Relaxed structures: P63/mmc NiSb(10-11) on Fm-3m Cu(110)

2 cells of NiSb(10-11) on 5 of Cu(110), with [11-2-3] along [1-11]; the film is strained by −1.3% and −4.8% in the plane and +3.1% along its normal. The learned potential PET-MAD placed the film on the substrate, for up to three pairs of terminations. DFT then relaxed up to 6 Å on each side of the interface, with the rest of the substrate held and the rest of the film rigid, and the same atoms of each slab alone.

The interface (50 Cu, 20 Ni and 20 Sb atoms), relaxed in r2SCAN+rVV10:
90
Lattice="-5.0479 3.5694 0 -2.5239 -7.1388 0 0 0 40.32" pbc="T T F"
Cu -3.782 -5.356 7.42
Cu -6.306 -1.787 7.42
Cu -3.782 -1.787 7.42
Cu -1.258 -1.787 7.42
Cu -3.782 1.783 7.42
Cu -7.568 -3.571 8.556
Cu -5.044 -3.571 8.556
Cu -2.52 -3.571 8.556
Cu -5.044 -0.002 8.556
Cu -2.52 -0.002 8.556
Cu -3.781 -5.354 9.853
Cu -6.305 -1.784 9.853
Cu -3.781 -1.784 9.853
Cu -1.257 -1.784 9.853
Cu -3.781 1.785 9.853
Cu -5.047 -3.57 11.088
Cu -2.523 -3.57 11.088
Cu -5.046 0 11.088
Cu -2.523 0 11.088
Cu -5.046 3.569 11.088
Cu -3.786 -5.354 12.326
Cu -6.31 -1.785 12.326
Cu -3.786 -1.785 12.326
Cu -1.262 -1.785 12.326
Cu -3.786 1.785 12.326
Cu -5.049 -3.583 13.599
Cu -2.531 -3.575 13.59
Cu -5.046 0.004 13.578
Cu -2.525 0.012 13.606
Cu -5.047 3.567 13.578
Cu -6.308 -1.785 14.819
Cu -3.787 -1.788 14.82
Cu -1.272 -1.782 14.818
Cu -3.785 -5.357 14.871
Cu -3.789 1.779 14.872
Cu -5.076 -3.609 16.12
Cu -2.544 -3.568 16.1
Cu -5.036 0.004 16.061
Cu -0.004 -0.004 16.056
Cu -2.502 0.031 16.155
Cu -6.344 -1.756 17.286
Cu -3.816 -1.784 17.256
Cu -1.227 -1.824 17.291
Cu -3.789 -5.263 17.509
Cu -3.777 1.696 17.517
Cu -2.52 -7.098 18.431
Cu -5.096 -3.498 18.615
Cu -5.06 -0.17 18.581
Cu -2.598 -3.288 18.685
Cu -2.493 -0.239 18.661
Ni -6.776 -1.67 19.705
Ni -0.73 -1.749 19.715
Sb -3.472 1.326 20.564
Sb -4.657 -2.222 20.808
Ni -3.823 -4.551 20.901
Ni -2.542 -0.944 21.136
Sb -2.858 -6.872 21.242
Sb -1.637 -3.321 21.363
Ni -5.751 -3.942 22.459
Ni -4.491 -0.327 22.52
Sb -3.627 -4.582 23.635
Sb -2.344 -0.987 23.691
Ni -2.653 -6.866 23.932
Ni -1.408 -3.311 23.961
Sb -5.498 -2.045 24.206
Sb -4.239 1.547 24.204
Ni -3.354 -2.68 25.389
Ni -2.092 0.89 25.389
Sb -2.48 -6.902 26.575
Sb -1.218 -3.333 26.575
Ni -5.324 -2.06 26.844
Ni -4.062 1.509 26.844
Sb -4.38 -4.358 27.112
Sb -3.118 -0.788 27.112
Ni -2.232 -5.008 28.278
Ni -0.97 -1.439 28.278
Sb -5.141 -2.086 29.495
Sb -3.879 1.483 29.495
Ni -4.181 -4.384 29.746
Ni -2.919 -0.815 29.746
Sb -1.986 -3.112 29.968
Sb -0.724 0.457 29.968
Ni -6.141 -3.769 31.184
Ni -4.879 -0.2 31.184
Ni -3.112 -6.666 32.435
Sb -3.994 -4.356 32.426
Ni -1.85 -3.097 32.435
Sb -2.733 -0.786 32.426
Sb -5.972 -1.853 32.983
Sb -4.71 1.716 32.983

The strained slab of P63/mmc NiSb(10-11) alone (20 Ni and 20 Sb atoms), relaxed in r2SCAN+rVV10:
40
Lattice="-5.0479 3.5694 0 -2.5239 -7.1388 0 0 0 26.88" pbc="T T F"
Ni -6.85 -1.666 6.862
Ni -5.588 1.903 6.862
Sb -4.627 -2.286 7.615
Sb -3.364 1.283 7.615
Ni -3.775 -4.567 8.202
Ni -2.513 -0.998 8.202
Sb -2.838 -6.884 8.306
Sb -1.576 -3.314 8.306
Ni -5.758 -3.954 9.493
Ni -4.496 -0.384 9.493
Sb -3.625 -4.585 10.717
Sb -2.363 -1.016 10.717
Ni -2.664 -6.89 10.947
Ni -1.403 -3.321 10.947
Sb -5.495 -2.057 11.182
Sb -4.233 1.513 11.182
Ni -3.357 -2.693 12.402
Ni -2.095 0.877 12.402
Sb -2.483 -6.915 13.588
Sb -1.221 -3.346 13.588
Ni -5.327 -2.073 13.857
Ni -4.066 1.496 13.857
Sb -4.384 -4.371 14.125
Sb -3.122 -0.801 14.125
Ni -2.236 -5.021 15.291
Ni -0.974 -1.452 15.291
Sb -5.144 -2.099 16.509
Sb -3.882 1.47 16.509
Ni -4.185 -4.397 16.759
Ni -2.923 -0.828 16.759
Sb -1.99 -3.125 16.981
Sb -0.728 0.444 16.981
Ni -6.144 -3.783 18.197
Ni -4.882 -0.213 18.197
Ni -3.116 -6.679 19.448
Sb -3.998 -4.369 19.44
Ni -1.854 -3.11 19.448
Sb -2.736 -0.799 19.44
Sb -5.975 -1.866 19.996
Sb -4.713 1.703 19.996

The interface (50 Cu, 20 Ni and 20 Sb atoms), relaxed in r2SCAN+rVV10:
90
Lattice="-5.0479 3.5694 0 -2.5239 -7.1388 0 0 0 40.32" pbc="T T F"
Cu -3.782 -5.356 7.171
Cu -6.306 -1.787 7.171
Cu -3.782 -1.787 7.171
Cu -1.258 -1.787 7.171
Cu -3.782 1.783 7.171
Cu -7.568 -3.571 8.306
Cu -5.044 -3.571 8.306
Cu -2.52 -3.571 8.306
Cu -5.044 -0.002 8.306
Cu -2.52 -0.002 8.306
Cu -3.781 -5.354 9.603
Cu -6.305 -1.784 9.603
Cu -3.781 -1.784 9.603
Cu -1.257 -1.784 9.603
Cu -3.781 1.785 9.603
Cu -5.047 -3.57 10.838
Cu -2.523 -3.57 10.838
Cu -5.046 0 10.838
Cu -2.523 0 10.838
Cu -5.046 3.569 10.838
Cu -3.786 -5.354 12.076
Cu -6.31 -1.785 12.076
Cu -3.786 -1.785 12.076
Cu -1.262 -1.785 12.076
Cu -3.786 1.785 12.076
Cu -5.053 -3.571 13.336
Cu -2.532 -3.563 13.334
Cu -2.527 0.001 13.338
Cu -0.003 -0.007 13.345
Cu -5.05 0.004 13.35
Cu -3.786 -5.358 14.586
Cu -6.321 -1.78 14.573
Cu -3.801 -1.776 14.593
Cu -1.271 -1.788 14.592
Cu -3.791 1.782 14.597
Cu -5.059 -3.562 15.825
Cu -2.541 -3.561 15.831
Cu -2.524 -0.005 15.831
Cu -5.07 -0.007 15.875
Cu -0.009 -0.008 15.86
Cu -3.816 -5.338 17.092
Cu -6.335 -1.791 17.073
Cu -3.784 -1.753 17.119
Cu -1.258 -1.804 17.122
Cu -3.821 1.736 17.112
Cu -2.55 -3.58 18.275
Cu -5.112 -3.534 18.265
Cu -2.481 0.059 18.318
Cu -5.044 3.534 18.33
Cu -5.103 -0.119 18.432
Sb -4.139 -5.09 20.084
Sb -2.983 -1.593 20.174
Sb -6.194 -2.59 20.541
Ni -1.966 -3.842 20.613
Ni -0.85 -0.244 20.583
Sb -4.909 1.088 20.688
Ni -4.104 -3.196 21.889
Ni -2.828 0.412 21.912
Sb -1.916 -3.825 23.109
Sb -0.662 -0.25 23.099
Ni -6.024 -2.567 23.37
Ni -4.75 1.013 23.397
Sb -5.07 -4.852 23.623
Sb -3.822 -1.292 23.609
Ni -2.93 -5.501 24.816
Ni -1.68 -1.931 24.805
Sb -5.826 -2.581 25.991
Sb -4.564 0.989 25.991
Ni -4.885 -4.878 26.26
Ni -3.623 -1.309 26.26
Sb -2.679 -3.606 26.529
Sb -1.417 -0.037 26.529
Ni -5.592 -0.69 27.716
Ni -4.33 2.879 27.716
Sb -4.708 -4.901 28.906
Sb -3.446 -1.331 28.906
Ni -2.506 -3.632 29.157
Ni -1.244 -0.062 29.157
Sb -6.591 -2.366 29.39
Sb -5.329 1.204 29.39
Ni -4.454 -3.005 30.613
Ni -3.192 0.564 30.613
Sb -2.31 -3.649 31.789
Sb -1.048 -0.08 31.789
Ni -6.421 -2.393 31.925
Ni -5.159 1.177 31.925
Sb -5.585 -4.668 32.482
Sb -4.323 -1.099 32.482
Ni -3.377 -5.287 33.235
Ni -2.115 -1.717 33.235

The strained slab of P63/mmc NiSb(10-11) alone (20 Ni and 20 Sb atoms), relaxed in r2SCAN+rVV10:
40
Lattice="-5.0479 3.5694 0 -2.5239 -7.1388 0 0 0 26.88" pbc="T T F"
Sb -4.175 -5.145 6.928
Sb -2.913 -1.575 6.928
Sb -6.183 -2.603 7.414
Sb -4.921 0.966 7.414
Ni -2.008 -3.874 7.468
Ni -0.746 -0.305 7.468
Ni -4.071 -3.205 8.666
Ni -2.809 0.365 8.665
Sb -1.936 -3.839 9.918
Sb -0.674 -0.269 9.918
Ni -6.052 -2.568 10.098
Ni -4.79 1.001 10.099
Sb -5.086 -4.874 10.346
Sb -3.825 -1.304 10.346
Ni -2.955 -5.512 11.6
Ni -1.693 -1.943 11.6
Sb -5.846 -2.59 12.754
Sb -4.584 0.979 12.754
Ni -4.904 -4.887 13.024
Ni -3.642 -1.318 13.024
Sb -2.699 -3.615 13.292
Sb -1.437 -0.046 13.292
Ni -5.611 -0.699 14.48
Ni -4.349 2.87 14.48
Sb -4.728 -4.91 15.67
Sb -3.466 -1.34 15.67
Ni -2.526 -3.641 15.921
Ni -1.264 -0.072 15.921
Sb -6.611 -2.375 16.153
Sb -5.349 1.194 16.153
Ni -4.474 -3.014 17.376
Ni -3.212 0.555 17.376
Sb -2.329 -3.658 18.552
Sb -1.067 -0.089 18.552
Ni -6.441 -2.402 18.689
Ni -5.179 1.167 18.689
Sb -5.604 -4.678 19.245
Sb -4.343 -1.108 19.245
Ni -3.397 -5.296 19.998
Ni -2.135 -1.727 19.998
